Relaxed point defects in Zr5BN4 (I4/m)

Each is one defect in a periodic cell, named by the atoms that it adds and removes. Nearby atoms may have rearranged, and its site needn't be the most stable one. Unless it was free, the lattice is the bulk crystal's, which may come from another functional.

Ge in place of one Zr atom (B8GeN32Zr39), relaxed in r2SCAN:
80
Lattice="-7.3602 7.3602 0 7.3602 0 9.2579 14.7204 14.7204 18.5157" pbc="T T T"
N -1.458 4.436 2.316
Zr -5.111 8.107 2.32
Zr 1.463 2.952 4.629
Zr -2.945 8.818 4.634
B -3.677 11.039 4.631
N 0.745 5.159 4.664
N -2.2 6.617 4.662
Zr 0 7.356 4.679
Zr 3.689 3.674 6.948
Zr 2.249 8.107 6.94
Zr -0.739 9.607 6.94
N -1.458 11.796 6.944
N 4.445 1.454 6.953
Zr 0.748 5.11 6.985
N 2.921 5.901 6.953
B 0.006 7.365 7.149
N 6.62 2.243 9.259
Zr 5.894 4.456 9.259
Zr 2.941 5.87 9.259
N 5.136 6.618 9.259
Zr 7.358 7.352 9.259
Ge 0.139 7.621 9.259
N 2.234 8.143 9.259
Zr 4.457 8.836 9.259
Zr 1.483 10.353 9.259
N 0.73 12.504 9.259
N 8.821 2.925 11.569
Zr 8.095 5.146 11.595
Zr 5.145 6.619 11.583
B 7.359 7.36 11.604
N 4.437 8.822 11.569
Zr 6.62 9.572 11.587
Zr 3.684 11.045 11.571
N 5.908 11.805 11.562
N 2.923 13.261 11.577
Zr 2.214 15.454 11.596
Zr 10.312 5.897 13.898
N 9.563 8.101 13.913
N 6.621 9.562 13.911
Zr 8.823 10.313 13.889
Zr 5.902 11.776 13.877
N 8.106 12.519 13.854
N 5.16 13.977 13.856
Zr 4.415 16.178 13.884
B 3.683 18.399 13.887
Zr 12.505 6.619 16.193
N 11.797 8.822 16.207
N 8.821 10.286 16.207
Zr 11.044 11.045 16.205
Zr 8.095 12.507 16.181
N 10.284 13.261 16.199
B 7.359 14.72 16.172
Zr 9.575 15.454 16.18
Zr 6.62 16.932 16.189
N 5.908 19.166 16.214
N 13.976 9.579 18.517
B 11.052 11.043 18.517
Zr 13.264 11.806 18.517
Zr 10.256 13.255 18.517
N 12.385 13.934 18.517
N 9.581 15.449 18.517
Zr 11.771 16.167 18.517
Zr 8.834 17.609 18.517
B 11.051 18.388 18.517
N 8.161 19.739 18.517
B 14.727 14.725 20.627
N 16.183 10.28 20.829
Zr 15.469 12.471 20.79
Zr 12.474 13.977 20.792
N 11.805 16.174 20.823
Zr 13.981 16.968 20.836
Zr 11.049 18.394 20.828
N 10.281 20.622 20.823
Zr 17.672 13.257 23.136
Zr 14.721 14.717 23.097
N 16.923 15.461 23.121
N 13.981 16.922 23.123
Zr 13.262 19.136 23.157
Zr 19.834 13.977 25.5
N 16.183 17.64 25.462

Ge in place of one B atom (B7GeN32Zr40), relaxed in r2SCAN:
80
Lattice="-7.3602 7.3602 0 7.3602 0 9.2579 14.7204 14.7204 18.5157" pbc="T T T"
N -1.47 4.471 2.316
Zr -4.986 8.147 2.315
Zr 1.467 2.953 4.628
B 3.683 3.682 4.632
N 0.75 5.147 4.631
N -2.212 6.615 4.631
Zr -2.938 8.828 4.644
N 4.436 1.464 6.945
Zr 3.683 3.682 6.945
Zr 0.742 5.137 6.935
N 2.93 5.9 6.945
B 0.003 7.362 6.9
Zr 2.227 8.1 6.935
Zr -0.735 9.587 6.935
N -1.459 11.795 6.944
Zr 0.002 7.362 9.121
N 6.609 2.228 9.241
Zr 5.897 4.42 9.245
N 2.229 8.116 9.241
Zr 4.422 8.828 9.245
B 3.683 3.682 9.257
Zr 2.955 5.899 9.26
N 5.149 6.615 9.258
Zr 7.362 7.362 9.272
Zr 1.467 10.313 9.261
N 0.75 12.507 9.258
N 8.825 2.936 11.574
Zr 8.116 5.16 11.573
Zr 5.161 6.61 11.573
B 7.364 7.362 11.574
N 4.473 8.836 11.574
Zr 6.611 9.564 11.573
Zr 3.684 11.042 11.574
N 5.904 11.788 11.574
N 2.894 13.248 11.574
Zr 2.205 15.475 11.573
Zr 10.305 5.896 13.901
Zr 7.362 7.362 13.875
N 9.578 8.109 13.889
N 6.616 9.577 13.889
Zr 8.83 10.303 13.901
Zr 5.9 11.771 13.888
N 8.117 12.496 13.906
N 5.137 13.968 13.906
Zr 4.412 16.186 13.888
B 3.683 18.402 13.89
Zr 7.363 14.722 14.027
Zr 12.498 6.623 16.212
N 11.796 8.824 16.201
N 8.825 10.289 16.203
Zr 11.043 11.042 16.203
Zr 8.102 12.497 16.212
N 10.29 13.261 16.202
B 7.363 14.722 16.247
Zr 9.588 15.46 16.212
Zr 6.625 16.947 16.212
N 5.901 19.155 16.203
N 13.977 9.577 18.516
B 11.043 11.042 18.515
Zr 13.26 11.77 18.517
Zr 10.305 13.256 18.504
N 12.497 13.969 18.499
N 9.578 15.469 18.516
Zr 11.772 16.186 18.517
Zr 8.83 17.663 18.504
N 8.117 19.857 18.499
N 16.197 10.252 20.832
Zr 15.507 12.351 20.831
Zr 12.353 13.939 20.831
Ge 14.724 14.722 20.832
N 11.79 16.182 20.832
Zr 13.938 17.093 20.831
Zr 11.043 18.403 20.832
N 10.298 20.621 20.831
Zr 17.675 13.259 23.145
N 16.95 15.476 23.164
N 13.969 16.948 23.164
Zr 13.258 19.141 23.16
Zr 19.859 13.984 25.451
N 16.185 17.649 25.46

Ge in place of one N atom (B8GeN31Zr40), relaxed in r2SCAN:
80
Lattice="-7.3602 7.3602 0 7.3602 0 9.2579 14.7204 14.7204 18.5157" pbc="T T T"
N -1.492 4.424 2.348
Zr -5.133 8.085 2.333
Zr 1.471 2.935 4.647
N -2.217 6.613 4.63
Zr -0.008 7.378 4.638
Zr -2.946 8.827 4.629
N 0.755 5.146 4.699
N 4.435 1.464 6.937
Zr 3.675 3.678 6.936
N 2.935 5.897 6.944
B 0.01 7.363 6.944
Zr 2.227 8.085 6.927
Zr -0.726 9.582 6.946
N -1.492 11.784 6.912
Zr 0.734 5.143 6.951
N 6.594 2.191 9.259
Zr 5.782 4.362 9.259
Zr 2.941 5.892 9.259
N 5.11 6.629 9.259
N 2.252 8.067 9.259
Zr 4.41 8.826 9.259
Zr 1.488 10.146 9.258
Ge 0.767 12.524 9.259
N 8.837 2.893 11.607
Zr 5.147 6.628 11.568
B 7.359 7.374 11.594
N 4.433 8.822 11.577
Zr 6.624 9.591 11.589
Zr 3.676 11.049 11.574
N 5.9 11.799 11.574
N 2.965 13.275 11.608
Zr 2.224 15.451 11.575
Zr 8.087 5.129 11.746
N 8.115 12.506 13.819
Zr 10.326 5.903 13.898
N 9.583 8.113 13.888
N 6.608 9.58 13.888
Zr 8.832 10.294 13.871
B 3.679 11.038 13.883
B 11.039 11.038 13.893
Zr 5.888 11.766 13.876
N 5.143 13.973 13.888
Zr 4.414 16.188 13.889
Zr 8.088 12.49 16.03
Zr 12.507 6.628 16.208
N 11.793 8.822 16.198
N 8.838 10.253 16.168
Zr 11.036 11.049 16.202
N 10.325 13.274 16.168
B 7.36 14.734 16.182
Zr 9.585 15.451 16.202
Zr 6.624 16.952 16.186
N 5.9 19.158 16.202
Zr 14.68 7.523 18.517
N 13.949 9.626 18.517
B 11.053 11.038 18.517
Zr 13.271 11.771 18.517
Zr 10.477 13.334 18.517
N 12.568 13.988 18.517
Zr 14.719 14.705 18.517
N 9.588 15.513 18.517
Zr 11.78 16.191 18.517
Zr 8.817 17.674 18.517
B 11.002 18.389 18.517
N 8.113 19.863 18.517
N 16.181 10.291 20.829
Zr 15.455 12.503 20.825
Zr 12.519 13.998 20.847
B 14.73 14.723 20.832
N 11.795 16.184 20.838
Zr 13.994 16.942 20.83
Zr 11.035 18.399 20.84
N 10.294 20.618 20.832
Zr 17.687 13.263 23.136
Zr 14.713 14.739 23.138
N 16.943 15.473 23.146
N 13.968 16.94 23.146
Zr 13.248 19.126 23.158
Zr 19.879 13.998 25.445
N 16.182 17.651 25.462
